Relaxed structures from a DFT study of the Al vacancy on Al-terminated D022 Al3Hf(001)

They can include metastable forms and reference structures, such as a clean host or a free molecule. Learned potentials proposed many of the starting structures, and made any amorphous part.

A slab (Al63Hf16), relaxed in r2SCAN with the first 32 atoms held:
79
Lattice="7.844 -7.844 0 7.844 7.844 0 0 0 24" pbc="T T F"
Al 7.844 -5.883 6.5
Al 5.883 -3.922 6.5
Al 9.805 -3.922 6.5
Al 3.922 -1.961 6.5
Al 7.844 -1.961 6.5
Al 11.766 -1.961 6.5
Al 1.961 0 6.5
Al 5.883 0 6.5
Al 9.805 0 6.5
Al 13.727 0 6.5
Al 3.922 1.961 6.5
Al 7.844 1.961 6.5
Al 11.766 1.961 6.5
Al 5.883 3.922 6.5
Al 9.805 3.922 6.5
Al 7.844 5.883 6.5
Hf 5.883 -5.883 8.714
Al 3.922 -3.922 8.714
Al 7.844 -3.922 8.714
Hf 1.961 -1.961 8.714
Hf 5.883 -1.961 8.714
Hf 9.805 -1.961 8.714
Al 0 0 8.714
Al 3.922 0 8.714
Al 7.844 0 8.714
Al 11.766 0 8.714
Hf 1.961 1.961 8.714
Hf 5.883 1.961 8.714
Hf 9.805 1.961 8.714
Al 3.922 3.922 8.714
Al 7.844 3.922 8.714
Hf 5.883 5.883 8.714
Al 7.844 -5.883 10.8
Al 5.888 -3.924 10.787
Al 9.8 -3.924 10.787
Al 3.922 -1.961 10.778
Al 7.844 -1.964 10.78
Al 11.766 -1.961 10.778
Al 1.956 0.002 10.787
Al 5.883 0.006 10.783
Al 9.805 0.006 10.783
Al 13.732 0.002 10.787
Al 3.919 1.961 10.786
Al 7.844 1.961 10.787
Al 11.769 1.961 10.786
Al 5.883 3.916 10.783
Al 9.805 3.916 10.783
Al 7.844 5.886 10.781
Hf 5.888 -5.883 12.834
Hf 9.8 -5.883 12.834
Hf 5.893 -1.949 12.817
Hf 9.795 -1.949 12.817
Hf 5.893 5.871 12.817
Hf 9.795 5.871 12.817
Al 3.935 -3.912 12.901
Al 11.753 -3.912 12.901
Al 3.909 -0.01 12.901
Al 7.844 0.007 12.923
Al 11.779 -0.01 12.901
Hf 5.869 1.961 12.862
Hf 9.819 1.961 12.862
Al 7.844 3.915 12.923
Al 7.844 -7.83 12.974
Al 7.844 -3.936 12.974
Al 3.922 -1.962 14.95
Al 11.766 -1.961 14.95
Al 5.901 -3.896 14.966
Al 9.787 -3.895 14.966
Al 7.844 -1.999 15.039
Al 1.944 -0.027 14.966
Al 5.869 -0.002 14.984
Al 9.819 -0.002 14.985
Al 13.744 -0.027 14.967
Al 3.843 1.961 14.979
Al 7.844 1.961 14.992
Al 11.845 1.961 14.979
Al 5.87 3.924 14.985
Al 9.818 3.924 14.985
Al 7.844 5.921 15.04
